Relaxed point defects in Ge3Cu2CdS8 (P2)

Each is one defect in a periodic cell, named by the atoms that it adds and removes. Nearby atoms may have rearranged, and its site needn't be the most stable one. Unless it was free, the lattice is the bulk crystal's, which may come from another functional.

One S vacancy (Cd4Cu8Ge12S31), relaxed in r2SCAN:
55
Lattice="10.9105 0 0.0255 5.4553 10.1661 0.0127 5.4238 0 10.7293" pbc="T T T"
Ge 2.729 2.508 0.028
Ge 8.197 2.503 0.039
Ge 5.472 10.127 0.012
S 4.148 3.737 1.241
S 1.387 1.195 1.347
S 9.602 3.728 1.281
S 6.712 6.634 1.306
S 12.115 6.641 1.3
S 6.838 1.19 1.374
S 15.017 9.061 1.432
S 9.583 9.115 1.471
Cu 5.443 2.43 2.734
Cu 10.887 2.418 2.747
Cd 8.178 5.246 2.732
Cd 13.629 5.243 2.717
Ge 10.85 7.742 2.699
Ge 16.346 7.762 2.731
S 9.434 1.138 4.047
S 3.975 1.176 4.002
S 17.696 9.048 4.009
S 6.747 3.725 4.147
S 12.18 3.727 4.148
S 9.63 6.694 4.185
S 15.045 6.679 4.152
Ge 10.994 9.872 5.118
Ge 8.129 2.458 5.414
Ge 13.635 2.481 5.361
Cu 10.87 5.204 5.377
Cu 16.319 5.194 5.37
Ge 16.342 10.131 5.39
S 6.815 1.124 6.629
S 9.568 3.698 6.623
S 15.012 3.716 6.634
S 12.14 6.686 6.604
S 12.278 1.191 6.7
S 17.576 6.61 6.657
S 9.595 9.146 6.802
S 15.008 9.075 6.818
Cu 5.447 2.395 8.006
Cd 13.615 5.297 8.037
Ge 10.876 7.81 8.042
Cu 10.901 2.428 8.085
Cd 8.198 5.285 8.052
Ge 16.362 7.769 8.074
S 9.464 1.173 9.419
S 14.93 1.186 9.432
S 12.253 9.048 9.375
S 17.713 9.052 9.377
S 12.213 3.722 9.504
S 17.675 3.713 9.498
S 9.652 6.66 9.491
S 15.065 6.691 9.513
Cu 10.924 5.206 10.715
Cu 16.318 5.189 10.668
Ge 16.36 10.145 10.742

One S vacancy (Cd4Cu8Ge12S31, charge -2), relaxed in r2SCAN:
55
Lattice="10.9105 0 0.0255 5.4553 10.1661 0.0127 5.4238 0 10.7293" pbc="T T T"
Ge 8.156 2.494 0.073
Ge 16.349 10.138 0.068
S 12.169 6.496 1.1
S 4.148 3.645 1.262
S 9.55 3.738 1.291
S 6.657 6.56 1.332
S 1.374 1.196 1.356
S 6.809 1.161 1.354
S 9.645 8.988 1.406
S 14.993 9.057 1.462
Cd 13.604 5.261 2.604
Cu 10.88 2.449 2.744
Ge 16.318 7.725 2.74
Ge 11.424 7.97 2.732
Cu 5.46 2.394 2.795
Cd 8.32 5.413 2.81
S 4.004 1.122 4.047
S 17.66 9.038 4.009
S 9.412 1.176 4.061
S 6.805 3.754 4.117
S 12.188 3.758 4.139
S 15.027 6.618 4.149
S 9.836 6.821 4.064
Ge 13.625 2.462 5.305
Cu 10.922 5.289 5.335
Ge 11.073 9.844 5.264
Cu 16.336 5.155 5.36
Ge 16.314 10.145 5.383
Ge 8.127 2.512 5.465
S 14.979 3.699 6.615
S 9.59 3.793 6.595
S 12.256 1.202 6.683
S 17.56 6.596 6.661
S 12.122 6.748 6.651
S 6.858 1.24 6.762
S 14.985 9.047 6.779
S 9.549 9.187 6.929
Cu 5.379 2.424 8.044
Cu 10.865 2.464 8.038
Cd 13.58 5.278 8.002
Cd 8.163 5.273 8.085
Ge 16.326 7.745 8.077
Ge 10.82 7.813 8.097
S 17.659 9.092 9.309
S 9.446 1.187 9.371
S 12.218 9.03 9.435
S 14.894 1.185 9.452
S 12.196 3.705 9.486
S 17.638 3.688 9.495
S 9.627 6.624 9.533
S 15.028 6.639 9.481
Ge 8.137 2.486 10.727
Cu 10.878 5.131 10.737
Cu 16.251 5.122 10.693
Ge 16.272 10.102 10.739

One S vacancy (Cd4Cu8Ge12S31, charge -1, atomic moments summing to 0.7 μB), relaxed in r2SCAN:
55
Lattice="10.9105 0 0.0255 5.4553 10.1661 0.0127 5.4238 0 10.7293" pbc="T T T"
Ge 2.727 2.495 0.017
Ge 5.459 10.133 0.023
Ge 8.174 2.487 0.053
S 4.151 3.701 1.243
S 12.127 6.532 1.182
S 9.572 3.717 1.285
S 6.687 6.598 1.313
S 1.381 1.196 1.35
S 6.82 1.174 1.369
S 9.62 9.038 1.434
S 15.014 9.058 1.445
Cu 10.887 2.43 2.749
Cd 13.618 5.258 2.651
Ge 16.339 7.742 2.736
Ge 11.136 7.836 2.734
Cu 5.442 2.422 2.754
Cd 8.253 5.32 2.765
S 3.99 1.159 4.027
S 17.682 9.046 4.009
S 9.422 1.159 4.058
S 6.772 3.74 4.129
S 12.186 3.747 4.141
S 15.035 6.651 4.148
S 9.71 6.751 4.132
Ge 11.041 9.879 5.194
Ge 13.628 2.479 5.334
Ge 8.13 2.493 5.441
Cu 10.879 5.237 5.356
Cu 16.327 5.18 5.367
Ge 16.33 10.139 5.386
S 9.585 3.735 6.622
S 14.997 3.711 6.625
S 12.124 6.712 6.621
S 6.843 1.194 6.706
S 12.268 1.198 6.692
S 17.567 6.607 6.66
S 14.996 9.062 6.798
S 9.576 9.176 6.86
Cu 5.417 2.415 8.03
Cd 13.592 5.287 8.014
Cu 10.889 2.433 8.078
Cd 8.186 5.283 8.06
Ge 10.848 7.817 8.062
Ge 16.341 7.758 8.076
S 17.681 9.074 9.343
S 9.451 1.172 9.399
S 14.914 1.184 9.436
S 12.238 9.038 9.401
S 12.207 3.713 9.499
S 17.667 3.7 9.495
S 9.636 6.653 9.504
S 15.039 6.664 9.495
Cu 16.276 5.138 10.653
Cu 10.9 5.18 10.712
Ge 16.314 10.121 10.747
